Relaxed structures: Fm-3m HfN(100) on P-62m Pd2Si(10-10)

9 cells of HfN(100) on 4 of Pd2Si(10-10), with [01-3] along [0001]; the film is strained by +2.3% and −3.8% in the plane and +0.4% along its normal. The learned potential PET-MAD placed the film on the substrate, for up to three pairs of terminations. DFT then relaxed up to 6 Å on each side of the interface, with the rest of the substrate held and the rest of the film rigid, and the same atoms of each slab alone.

The interface (54 Hf, 54 N, 72 Pd and 36 Si atoms), relaxed in r2SCAN+rVV10:
216
Lattice="-6.9835 0 0 -3.4917 -12.9312 0 0 0 43.2" pbc="T T F"
Pd -8.729 -11.217 7.137
Pd -5.238 -11.217 7.137
Pd -5.238 -4.751 7.137
Pd -1.746 -4.751 7.137
Si -6.982 -9.581 7.199
Si -3.49 -9.581 7.199
Si -6.982 -3.115 7.199
Si -3.49 -3.115 7.199
Pd -6.982 -7.028 7.462
Pd -3.49 -7.028 7.462
Pd -6.982 -0.562 7.462
Pd -3.49 -0.562 7.462
Pd -8.729 -8.803 8.638
Pd -5.237 -8.803 8.638
Pd -5.238 -2.337 8.638
Pd -1.746 -2.337 8.638
Si -8.727 -12.842 8.973
Si -5.236 -12.842 8.973
Si -5.236 -6.376 8.973
Si -1.744 -6.376 8.973
Pd -6.984 -10.915 9.386
Pd -3.492 -10.915 9.386
Pd -6.984 -4.45 9.386
Pd -3.492 -4.45 9.386
Pd -6.983 -7.773 10.567
Pd -3.491 -7.773 10.567
Pd -6.983 -1.307 10.567
Pd -3.491 -1.307 10.567
Si -8.726 -9.694 10.887
Si -5.234 -9.694 10.887
Si -5.234 -3.229 10.887
Si -1.742 -3.229 10.887
Pd -8.73 -12.088 11.243
Pd -5.238 -12.088 11.243
Pd -5.238 -5.623 11.243
Pd -1.746 -5.623 11.243
Pd -6.983 -10.387 12.733
Pd -3.492 -10.387 12.733
Pd -8.729 -8.178 12.733
Pd -5.238 -8.178 12.733
Si -6.983 -6.466 12.733
Si -3.492 -6.466 12.733
Pd -6.983 -3.922 12.733
Pd -3.492 -3.922 12.733
Pd -5.238 -1.712 12.733
Pd -1.746 -1.712 12.733
Si -3.492 0 12.733
Si 0 0 12.733
Pd -8.729 -12.075 14.216
Pd -5.238 -12.075 14.216
Pd -5.238 -5.609 14.216
Pd -1.746 -5.609 14.216
Si -8.729 -9.698 14.599
Si -5.238 -9.698 14.599
Si -5.238 -3.233 14.599
Si -1.746 -3.233 14.599
Pd -6.983 -7.737 14.936
Pd -3.492 -7.737 14.936
Pd -6.983 -1.272 14.936
Pd -3.492 -1.272 14.936
Pd -6.983 -10.97 16.129
Pd -3.492 -10.97 16.129
Pd -6.983 -4.505 16.129
Pd -3.492 -4.505 16.129
Si -5.238 -6.466 16.466
Si -1.746 -6.466 16.466
Si -5.238 0 16.466
Si -1.746 0 16.466
Pd -8.729 -8.842 16.849
Pd -5.238 -8.842 16.849
Pd -5.238 -2.377 16.849
Pd -1.746 -2.377 16.849
Pd -3.505 -7.126 18.209
Pd -8.684 -11.42 18.332
Si -3.488 -9.754 18.272
Si -6.989 -9.689 18.317
Pd -6.981 -7.133 18.316
Pd -5.233 -4.923 18.332
Si -6.974 -3.221 18.324
Si -3.507 -3.242 18.325
Pd -6.953 -0.673 18.316
Pd -3.526 -0.696 18.348
Pd -5.276 -11.439 18.355
Pd -1.761 -4.952 18.367
Pd -8.779 -8.841 19.725
Pd -5.201 -8.828 19.728
Pd -1.772 -2.366 19.734
Pd -5.228 -2.39 19.876
Si -5.153 -6.492 20.115
Si -5.24 -0.02 20.237
Si -8.66 -6.461 20.291
Si -1.811 -0.005 20.278
Pd -3.44 -11.033 20.456
Pd -6.986 -4.482 20.523
Pd -7.005 -10.956 20.59
Pd -3.507 -4.608 20.602
Pd -7.134 -1.254 21.726
Pd -7.186 -7.987 21.804
Pd -3.387 -7.772 21.792
Si -5.267 -9.541 21.916
Si -1.689 -3.242 21.902
Pd -3.435 -1.541 21.94
Si -8.784 -9.844 21.955
Si -5.217 -3.457 22.066
Pd -5.117 -11.909 22.414
Pd -5.439 -5.973 22.372
Pd -8.765 -12.29 22.5
Pd -1.598 -5.595 22.533
Hf -4.887 -1.839 24.395
Hf -5.271 -8.951 24.527
Hf -7.978 -7.598 24.469
Hf -3.686 -6.109 24.545
Hf -6.397 -4.603 24.535
Hf -0.605 -0.41 24.541
Hf -6.82 -11.871 24.587
Hf -9.532 -10.407 24.565
Hf -2.178 -3.222 24.586
N -8.956 -12.595 24.74
N -5.831 -6.812 24.724
N -4.67 -11.158 24.751
N -7.374 -9.73 24.788
N -3.121 -8.253 24.764
N -1.561 -5.394 24.766
N -4.232 -3.944 24.812
N -7.013 -2.509 24.778
N -2.746 -1.094 24.805
N -6.813 -11.865 26.835
N -9.521 -10.425 26.839
N -7.963 -7.548 26.82
N -3.7 -6.11 26.825
N -6.411 -4.672 26.822
N -4.867 -1.8 26.85
N -0.599 -0.366 26.831
Hf -7.384 -9.692 26.95
N -5.252 -8.987 26.854
Hf -5.831 -6.824 26.939
N -2.141 -3.242 26.868
Hf -8.944 -12.595 26.95
Hf -4.681 -11.146 26.954
Hf -3.122 -8.268 26.959
Hf -1.565 -5.402 26.954
Hf -4.277 -3.944 26.964
Hf -6.995 -2.513 26.967
Hf -2.741 -1.097 26.972
N -8.937 -12.58 29.226
Hf -6.802 -11.864 29.178
N -4.668 -11.142 29.238
Hf -9.523 -10.423 29.176
N -7.386 -9.708 29.24
Hf -5.25 -8.986 29.179
N -3.116 -8.271 29.244
Hf -7.967 -7.553 29.183
N -5.836 -6.834 29.231
Hf -3.697 -6.12 29.177
N -1.563 -5.396 29.229
Hf -6.415 -4.678 29.18
N -4.282 -3.961 29.245
Hf -2.146 -3.239 29.188
N -6.995 -2.525 29.247
Hf -4.865 -1.805 29.198
Hf -0.597 -0.37 29.18
N -2.733 -1.087 29.251
Hf -8.936 -12.58 31.465
N -6.803 -11.862 31.465
Hf -4.669 -11.144 31.465
N -9.518 -10.425 31.465
Hf -7.384 -9.707 31.465
N -5.251 -8.988 31.465
Hf -3.117 -8.27 31.465
N -7.966 -7.552 31.465
Hf -5.833 -6.833 31.465
N -3.699 -6.115 31.465
Hf -1.565 -5.396 31.465
N -6.415 -4.678 31.465
Hf -4.281 -3.96 31.465
N -2.147 -3.241 31.465
Hf -6.997 -2.523 31.465
N -4.863 -1.804 31.465
Hf -2.729 -1.086 31.465
N -0.595 -0.368 31.465
N -8.935 -12.581 33.739
Hf -6.803 -11.863 33.718
N -4.667 -11.145 33.739
Hf -9.518 -10.426 33.718
N -7.383 -9.708 33.739
Hf -5.251 -8.989 33.718
N -3.115 -8.271 33.739
Hf -7.966 -7.553 33.718
N -5.831 -6.834 33.739
Hf -3.699 -6.116 33.718
N -1.563 -5.397 33.739
Hf -6.415 -4.679 33.718
N -4.279 -3.96 33.739
Hf -2.147 -3.242 33.718
N -6.995 -2.524 33.739
Hf -4.863 -1.805 33.718
N -2.727 -1.087 33.739
Hf -0.595 -0.369 33.718
Hf -8.934 -12.581 35.884
Hf -4.667 -11.144 35.884
Hf -7.382 -9.707 35.884
Hf -3.115 -8.271 35.884
Hf -5.83 -6.834 35.884
Hf -1.563 -5.397 35.884
Hf -4.279 -3.96 35.884
Hf -6.994 -2.523 35.884
Hf -2.727 -1.087 35.884
N -6.801 -11.863 36.085
N -9.517 -10.426 36.085
N -5.249 -8.989 36.085
N -7.965 -7.552 36.085
N -3.697 -6.116 36.085
N -6.413 -4.679 36.085
N -2.145 -3.242 36.085
N -4.861 -1.805 36.085
N -0.593 -0.368 36.085

The strained slab of Fm-3m HfN(100) alone (54 Hf and 54 N atoms), relaxed in r2SCAN+rVV10:
108
Lattice="-6.9835 0 0 -3.4917 -12.9312 0 0 0 25.6" pbc="T T F"
N -8.94 -12.589 7.078
N -4.672 -11.152 7.078
N -7.388 -9.715 7.078
N -3.12 -8.279 7.078
N -5.836 -6.842 7.078
N -1.568 -5.405 7.078
N -4.284 -3.968 7.078
N -7 -2.531 7.078
N -2.732 -1.095 7.078
Hf -6.806 -11.871 7.263
Hf -9.521 -10.434 7.263
Hf -5.254 -8.997 7.263
Hf -7.97 -7.56 7.263
Hf -3.702 -6.123 7.263
Hf -6.418 -4.687 7.263
Hf -2.15 -3.25 7.263
Hf -4.866 -1.813 7.263
Hf -0.598 -0.376 7.263
N -6.806 -11.87 9.361
N -9.521 -10.434 9.361
N -5.254 -8.997 9.361
N -7.97 -7.56 9.361
N -3.702 -6.123 9.361
N -6.418 -4.686 9.361
N -2.15 -3.249 9.361
N -4.866 -1.813 9.361
N -0.598 -0.376 9.361
Hf -8.94 -12.589 9.459
Hf -4.672 -11.152 9.459
Hf -7.388 -9.715 9.459
Hf -3.12 -8.278 9.459
Hf -5.836 -6.841 9.459
Hf -1.568 -5.405 9.459
Hf -4.284 -3.968 9.459
Hf -7 -2.531 9.459
Hf -2.732 -1.094 9.459
Hf -6.806 -11.87 11.613
Hf -9.521 -10.433 11.613
Hf -5.254 -8.996 11.613
Hf -7.969 -7.56 11.613
Hf -3.702 -6.123 11.613
Hf -6.417 -4.686 11.613
Hf -2.15 -3.249 11.613
Hf -4.866 -1.812 11.613
Hf -0.598 -0.376 11.613
N -8.939 -12.588 11.732
N -4.672 -11.152 11.732
N -7.388 -9.715 11.732
N -3.12 -8.278 11.732
N -5.836 -6.841 11.732
N -1.568 -5.404 11.732
N -4.284 -3.967 11.732
N -7 -2.531 11.732
N -2.732 -1.094 11.732
Hf -8.939 -12.588 13.926
N -6.806 -11.87 13.926
Hf -4.672 -11.152 13.926
N -9.521 -10.433 13.926
Hf -7.387 -9.715 13.926
N -5.254 -8.996 13.926
Hf -3.12 -8.278 13.926
N -7.969 -7.559 13.926
Hf -5.836 -6.841 13.926
N -3.702 -6.123 13.926
Hf -1.568 -5.404 13.926
N -6.418 -4.686 13.926
Hf -4.284 -3.967 13.926
N -2.15 -3.249 13.926
Hf -7 -2.531 13.926
N -4.866 -1.812 13.926
Hf -2.732 -1.094 13.926
N -0.598 -0.375 13.926
N -8.938 -12.589 16.2
Hf -6.806 -11.871 16.179
N -4.67 -11.152 16.2
Hf -9.521 -10.434 16.179
N -7.386 -9.716 16.2
Hf -5.254 -8.997 16.179
N -3.118 -8.279 16.2
Hf -7.969 -7.56 16.179
N -5.834 -6.842 16.2
Hf -3.702 -6.124 16.179
N -1.567 -5.405 16.2
Hf -6.418 -4.687 16.179
N -4.282 -3.968 16.2
Hf -2.15 -3.25 16.179
N -6.998 -2.532 16.2
Hf -4.866 -1.813 16.179
N -2.73 -1.095 16.2
Hf -0.598 -0.377 16.179
Hf -8.937 -12.589 18.345
Hf -4.67 -11.152 18.345
Hf -7.385 -9.715 18.345
Hf -3.118 -8.278 18.345
Hf -5.833 -6.842 18.345
Hf -1.566 -5.405 18.345
Hf -4.282 -3.968 18.345
Hf -6.997 -2.531 18.345
Hf -2.73 -1.094 18.345
N -6.804 -11.871 18.546
N -9.52 -10.434 18.546
N -5.252 -8.997 18.546
N -7.968 -7.56 18.546
N -3.7 -6.123 18.546
N -6.416 -4.687 18.546
N -2.148 -3.25 18.546
N -4.864 -1.813 18.546
N -0.596 -0.376 18.546

The interface (54 Hf, 54 N, 72 Pd and 36 Si atoms), relaxed in r2SCAN+rVV10:
216
Lattice="-6.9835 0 0 -3.4917 -12.9312 0 0 0 43.2" pbc="T T F"
Pd -6.987 -8.151 7.086
Pd -3.495 -8.151 7.086
Pd -6.987 -1.686 7.086
Pd -3.495 -1.686 7.086
Si -8.73 -9.762 7.346
Si -5.239 -9.762 7.346
Si -5.239 -3.296 7.346
Si -1.747 -3.296 7.346
Pd -8.732 -12.163 7.561
Pd -5.24 -12.163 7.561
Pd -5.24 -5.698 7.561
Pd -1.748 -5.698 7.561
Pd -6.985 -10.438 9.049
Pd -3.493 -10.438 9.049
Si -6.986 -6.476 9.028
Si -3.494 -6.476 9.028
Pd -6.985 -3.973 9.049
Pd -3.493 -3.973 9.049
Si -3.494 -0.01 9.028
Si -0.002 -0.01 9.028
Pd -8.732 -8.16 9.216
Pd -5.24 -8.16 9.216
Pd -5.24 -1.694 9.216
Pd -1.748 -1.694 9.216
Pd -8.731 -12.073 10.563
Pd -5.239 -12.073 10.563
Pd -5.239 -5.607 10.563
Pd -1.748 -5.607 10.563
Si -8.722 -9.723 10.987
Si -5.23 -9.723 10.987
Si -5.23 -3.257 10.987
Si -1.739 -3.257 10.987
Pd -6.984 -7.684 11.355
Pd -3.492 -7.684 11.355
Pd -6.984 -1.218 11.355
Pd -3.492 -1.218 11.355
Pd -6.983 -10.97 12.479
Pd -3.492 -10.97 12.479
Pd -6.983 -4.505 12.479
Pd -3.492 -4.505 12.479
Si -5.238 -6.466 12.815
Si -1.746 -6.466 12.815
Si -5.238 0 12.815
Si -1.746 0 12.815
Pd -8.729 -8.842 13.199
Pd -5.238 -8.842 13.199
Pd -5.238 -2.377 13.199
Pd -1.746 -2.377 13.199
Pd -8.729 -11.411 14.682
Pd -5.238 -11.411 14.682
Si -6.983 -9.698 14.682
Si -3.492 -9.698 14.682
Pd -6.983 -7.154 14.682
Pd -3.492 -7.154 14.682
Pd -5.238 -4.945 14.682
Pd -1.746 -4.945 14.682
Si -6.983 -3.233 14.682
Si -3.492 -3.233 14.682
Pd -6.983 -0.689 14.682
Pd -3.492 -0.689 14.682
Pd -8.729 -8.842 16.165
Pd -5.238 -8.842 16.165
Pd -5.238 -2.377 16.165
Pd -1.746 -2.377 16.165
Si -5.238 -6.466 16.548
Si -1.746 -6.466 16.548
Si -5.238 0 16.548
Si -1.746 0 16.548
Pd -6.983 -10.97 16.885
Pd -3.492 -10.97 16.885
Pd -6.983 -4.505 16.885
Pd -3.492 -4.505 16.885
Pd -6.989 -7.628 17.984
Pd -6.987 -1.188 18.024
Pd -3.49 -1.153 17.958
Pd -3.472 -7.706 18.069
Si -8.689 -9.682 18.391
Si -5.287 -9.697 18.381
Si -5.188 -3.249 18.378
Si -1.8 -3.241 18.379
Pd -5.282 -12.051 18.828
Pd -8.687 -12.04 18.826
Pd -5.208 -5.607 18.817
Pd -1.758 -5.593 18.825
Pd -3.492 -10.359 20.142
Pd -5.322 -8.154 20.182
Pd -8.618 -8.149 20.224
Pd -6.957 -3.9 20.192
Pd -5.134 -1.685 20.152
Pd -1.842 -1.694 20.172
Si -6.972 -0.015 20.203
Si -3.466 -6.48 20.327
Si -6.976 -6.392 20.31
Pd -3.47 -3.978 20.323
Si -6.993 -12.865 20.416
Pd -6.961 -10.429 20.428
Pd -5.067 -12.188 21.833
Pd -8.845 -12.09 21.857
Pd -5.234 -5.697 21.855
Pd -1.623 -5.606 21.903
Si -5.183 -9.77 22.003
Si -5.207 -3.292 22.012
Si -8.796 -9.726 22.096
Si -1.705 -3.215 22.06
Pd -3.52 -8.013 22.23
Pd -6.948 -1.588 22.216
Pd -3.535 -1.392 22.442
Pd -6.957 -7.965 22.534
Hf -3.525 -11.043 24.177
Hf -3.196 -3.941 24.316
Hf -7.857 -12.51 24.559
Hf -8.979 -8.253 24.636
Hf -4.709 -6.783 24.571
Hf -7.46 -5.346 24.559
Hf -5.854 -2.492 24.634
Hf -1.575 -1.038 24.558
Hf -6.214 -9.708 24.668
N -5.67 -11.834 24.811
N -6.837 -7.505 24.781
N -2.606 -6.062 24.82
N -3.737 -1.763 24.778
N -6.454 -0.255 24.828
N -8.385 -10.394 24.857
N -4.13 -8.985 24.903
N -5.328 -4.667 24.855
N -1.04 -3.242 24.86
N -7.816 -12.549 26.881
N -6.261 -9.676 26.906
N -8.977 -8.23 26.905
N -4.713 -6.801 26.892
N -7.441 -5.371 26.876
N -3.17 -3.92 26.913
N -5.876 -2.48 26.901
N -1.604 -1.051 26.874
Hf -5.668 -11.834 27.001
N -3.545 -11.11 26.982
Hf -8.409 -10.409 27.014
Hf -4.123 -8.966 27.017
Hf -6.843 -7.513 27.009
Hf -2.59 -6.06 26.996
Hf -5.298 -4.646 27.004
Hf -1.038 -3.214 26.989
Hf -3.733 -1.773 26.986
Hf -6.459 -0.311 26.984
Hf -7.81 -12.548 29.236
Hf -6.265 -9.673 29.236
Hf -8.982 -8.233 29.238
Hf -4.714 -6.792 29.238
Hf -7.428 -5.359 29.236
Hf -5.878 -2.487 29.229
Hf -1.611 -1.049 29.233
N -5.673 -11.822 29.294
Hf -3.548 -11.111 29.274
N -8.404 -10.393 29.299
N -4.128 -8.958 29.306
N -6.848 -7.514 29.285
N -2.578 -6.074 29.293
N -5.289 -4.637 29.302
Hf -3.162 -3.922 29.257
N -1.033 -3.207 29.293
N -3.745 -1.776 29.276
N -6.455 -0.326 29.291
N -7.816 -12.543 31.525
Hf -5.682 -11.824 31.525
N -3.548 -11.106 31.525
Hf -8.398 -10.388 31.525
N -6.264 -9.669 31.525
Hf -4.13 -8.951 31.525
N -8.98 -8.232 31.525
Hf -6.846 -7.514 31.525
N -4.712 -6.796 31.525
Hf -2.578 -6.077 31.525
N -7.428 -5.359 31.525
Hf -5.294 -4.641 31.525
N -3.16 -3.922 31.525
Hf -1.026 -3.204 31.525
N -5.876 -2.485 31.525
Hf -3.742 -1.767 31.525
N -1.609 -1.048 31.525
Hf -6.458 -0.33 31.525
Hf -7.816 -12.544 33.778
N -5.681 -11.825 33.799
Hf -3.548 -11.107 33.778
N -8.397 -10.389 33.799
Hf -6.264 -9.67 33.778
N -4.129 -8.952 33.799
Hf -8.98 -8.233 33.778
N -6.845 -7.515 33.799
Hf -4.712 -6.797 33.778
N -2.577 -6.078 33.799
Hf -7.428 -5.36 33.778
N -5.293 -4.641 33.799
Hf -3.16 -3.923 33.778
N -1.025 -3.205 33.799
Hf -5.876 -2.486 33.778
N -3.741 -1.768 33.799
Hf -1.609 -1.049 33.778
N -6.457 -0.331 33.799
Hf -5.68 -11.825 35.944
Hf -8.396 -10.388 35.944
Hf -4.128 -8.951 35.944
Hf -6.844 -7.515 35.944
Hf -2.576 -6.078 35.944
Hf -5.292 -4.641 35.944
Hf -1.024 -3.204 35.944
Hf -3.74 -1.767 35.944
Hf -6.456 -0.331 35.944
N -7.814 -12.544 36.145
N -3.547 -11.107 36.145
N -6.263 -9.67 36.145
N -8.978 -8.233 36.145
N -4.711 -6.796 36.145
N -7.426 -5.36 36.145
N -3.159 -3.923 36.145
N -5.875 -2.486 36.145
N -1.607 -1.049 36.145

The interface (54 Hf, 54 N, 72 Pd and 36 Si atoms), relaxed in r2SCAN+rVV10:
216
Lattice="-6.9835 0 0 -3.4917 -12.9312 0 0 0 43.2" pbc="T T F"
Pd -8.734 -8.858 7.007
Pd -5.242 -8.858 7.007
Pd -5.242 -2.393 7.007
Pd -1.75 -2.393 7.007
Si -8.729 -6.483 7.426
Si -5.237 -6.483 7.426
Si -5.237 -0.017 7.426
Si -1.745 -0.017 7.426
Pd -6.984 -11.137 7.676
Pd -3.492 -11.137 7.676
Pd -6.984 -4.671 7.676
Pd -3.492 -4.671 7.676
Pd -6.984 -7.653 8.841
Pd -3.493 -7.653 8.841
Pd -6.984 -1.187 8.841
Pd -3.493 -1.187 8.841
Si -8.723 -9.686 9.143
Si -5.232 -9.686 9.143
Si -5.232 -3.221 9.143
Si -1.74 -3.221 9.143
Pd -8.73 -12.031 9.661
Pd -5.239 -12.031 9.661
Pd -5.239 -5.565 9.661
Pd -1.747 -5.565 9.661
Pd -8.729 -8.18 11.03
Pd -5.237 -8.18 11.03
Pd -5.237 -1.714 11.03
Pd -1.746 -1.714 11.03
Pd -6.984 -10.35 11.113
Pd -3.492 -10.35 11.113
Si -6.984 -6.472 11.088
Si -3.492 -6.472 11.088
Pd -6.984 -3.885 11.113
Pd -3.492 -3.885 11.113
Si -6.984 -0.007 11.088
Si -3.492 -0.007 11.088
Pd -8.729 -12.075 12.537
Pd -5.238 -12.075 12.537
Pd -5.238 -5.609 12.537
Pd -1.746 -5.609 12.537
Si -8.729 -9.698 12.921
Si -5.238 -9.698 12.921
Si -5.238 -3.233 12.921
Si -1.746 -3.233 12.921
Pd -6.983 -7.737 13.258
Pd -3.492 -7.737 13.258
Pd -6.983 -1.272 13.258
Pd -3.492 -1.272 13.258
Pd -6.983 -10.97 14.451
Pd -3.492 -10.97 14.451
Pd -6.983 -4.505 14.451
Pd -3.492 -4.505 14.451
Si -5.238 -6.466 14.787
Si -1.746 -6.466 14.787
Si -5.238 0 14.787
Si -1.746 0 14.787
Pd -8.729 -8.842 15.171
Pd -5.238 -8.842 15.171
Pd -5.238 -2.377 15.171
Pd -1.746 -2.377 15.171
Pd -8.729 -11.411 16.654
Pd -5.238 -11.411 16.654
Si -6.983 -9.698 16.654
Si -3.492 -9.698 16.654
Pd -6.983 -7.154 16.654
Pd -3.492 -7.154 16.654
Pd -5.238 -4.945 16.654
Pd -1.746 -4.945 16.654
Si -6.983 -3.233 16.654
Si -3.492 -3.233 16.654
Pd -6.983 -0.689 16.654
Pd -3.492 -0.689 16.654
Pd -8.732 -8.837 18.132
Pd -5.246 -8.848 18.124
Pd -5.231 -2.392 18.134
Pd -1.758 -2.396 18.153
Si -8.714 -6.473 18.487
Si -5.294 -6.456 18.524
Si -5.215 -0.019 18.489
Si -1.773 -0.024 18.484
Pd -6.955 -4.498 18.83
Pd -6.995 -10.967 18.853
Pd -3.502 -10.958 18.855
Pd -3.511 -4.552 18.887
Pd -3.556 -7.617 19.972
Pd -3.524 -1.306 20.05
Pd -6.948 -7.791 20.07
Pd -6.983 -1.283 20.054
Si -8.796 -9.704 20.334
Si -5.182 -9.636 20.406
Si -5.302 -3.216 20.411
Si -1.591 -3.192 20.427
Pd -8.761 -12.093 20.723
Pd -5.258 -12.095 20.709
Pd -1.638 -5.596 20.706
Pd -5.347 -5.602 20.838
Pd -7.001 -10.272 21.946
Pd -3.442 -3.876 21.9
Si -7.015 -12.828 22.127
Pd -3.558 -10.463 22.058
Si -3.435 -6.327 22.109
Si -3.524 -12.929 22.233
Pd -8.878 -8.177 22.182
Si -7.067 -6.579 22.241
Pd -7.068 -3.933 22.333
Pd -5.221 -1.713 22.277
Pd -1.803 -1.637 22.339
Pd -5.122 -8.138 22.418
Hf -9.005 -11.754 24.323
Hf -4.727 -10.283 24.631
Hf -7.487 -8.828 24.58
Hf -1.697 -4.527 24.612
Hf -4.381 -3.093 24.63
Hf -7.085 -1.624 24.645
Hf -3.202 -7.412 24.711
Hf -5.943 -5.95 24.679
Hf -2.839 -0.213 24.759
N -4.188 -12.4 24.93
N -6.884 -10.952 24.883
N -2.605 -9.602 24.912
N -5.35 -8.14 24.874
N -3.821 -5.227 24.907
N -6.504 -3.803 24.871
N -2.262 -2.383 24.901
N -4.956 -0.913 24.946
N -8.087 -6.644 24.955
N -1.668 -4.518 26.948
N -9.027 -11.705 27.02
N -4.76 -10.268 26.959
N -7.485 -8.831 26.964
N -3.218 -7.401 26.99
N -5.936 -5.964 26.966
N -4.385 -3.081 26.964
N -7.099 -1.648 26.968
N -2.827 -0.201 27
Hf -4.166 -12.409 27.078
Hf -6.905 -10.975 27.066
Hf -2.628 -9.57 27.062
Hf -5.355 -8.126 27.084
Hf -8.063 -6.683 27.075
Hf -3.798 -5.234 27.082
Hf -6.518 -3.797 27.079
Hf -2.25 -2.366 27.083
Hf -4.969 -0.928 27.087
Hf -9.038 -11.706 29.342
Hf -4.774 -10.266 29.316
Hf -7.484 -8.835 29.32
Hf -3.224 -7.401 29.312
Hf -5.938 -5.96 29.312
Hf -1.669 -4.52 29.313
Hf -4.387 -3.086 29.31
Hf -7.095 -1.649 29.318
Hf -2.83 -0.211 29.312
N -4.185 -12.422 29.369
N -6.912 -10.992 29.364
N -2.635 -9.556 29.367
N -5.354 -8.113 29.364
N -8.075 -6.677 29.372
N -3.804 -5.243 29.377
N -6.521 -3.806 29.365
N -2.249 -2.37 29.372
N -4.965 -0.922 29.376
Hf -4.19 -12.424 31.6
N -9.04 -11.706 31.6
Hf -6.906 -10.987 31.6
N -4.772 -10.269 31.6
Hf -2.638 -9.55 31.6
N -7.488 -8.832 31.6
Hf -5.354 -8.114 31.6
N -3.22 -7.395 31.6
Hf -8.07 -6.677 31.6
N -5.936 -5.958 31.6
Hf -3.802 -5.24 31.6
N -1.668 -4.522 31.6
Hf -6.518 -3.803 31.6
N -4.384 -3.085 31.6
Hf -2.25 -2.366 31.6
N -7.1 -1.648 31.6
Hf -4.966 -0.93 31.6
N -2.832 -0.211 31.6
N -4.188 -12.425 33.874
Hf -9.04 -11.707 33.853
N -6.904 -10.988 33.874
Hf -4.772 -10.27 33.853
N -2.637 -9.551 33.874
Hf -7.488 -8.833 33.853
N -5.352 -8.115 33.874
Hf -3.22 -7.396 33.853
N -8.068 -6.678 33.874
Hf -5.936 -5.959 33.853
N -3.8 -5.241 33.874
Hf -1.668 -4.523 33.853
N -6.516 -3.804 33.874
Hf -4.384 -3.086 33.853
N -2.249 -2.367 33.874
Hf -7.1 -1.649 33.853
N -4.964 -0.931 33.874
Hf -2.832 -0.212 33.853
Hf -4.188 -12.425 36.019
Hf -6.904 -10.988 36.019
Hf -2.636 -9.551 36.019
Hf -5.352 -8.114 36.019
Hf -8.067 -6.677 36.019
Hf -3.8 -5.241 36.019
Hf -6.516 -3.804 36.019
Hf -2.248 -2.367 36.019
Hf -4.964 -0.93 36.019
N -9.038 -11.707 36.22
N -4.77 -10.27 36.22
N -7.486 -8.833 36.22
N -3.218 -7.396 36.22
N -5.934 -5.959 36.22
N -1.666 -4.522 36.22
N -4.382 -3.086 36.22
N -7.098 -1.649 36.22
N -2.83 -0.212 36.22
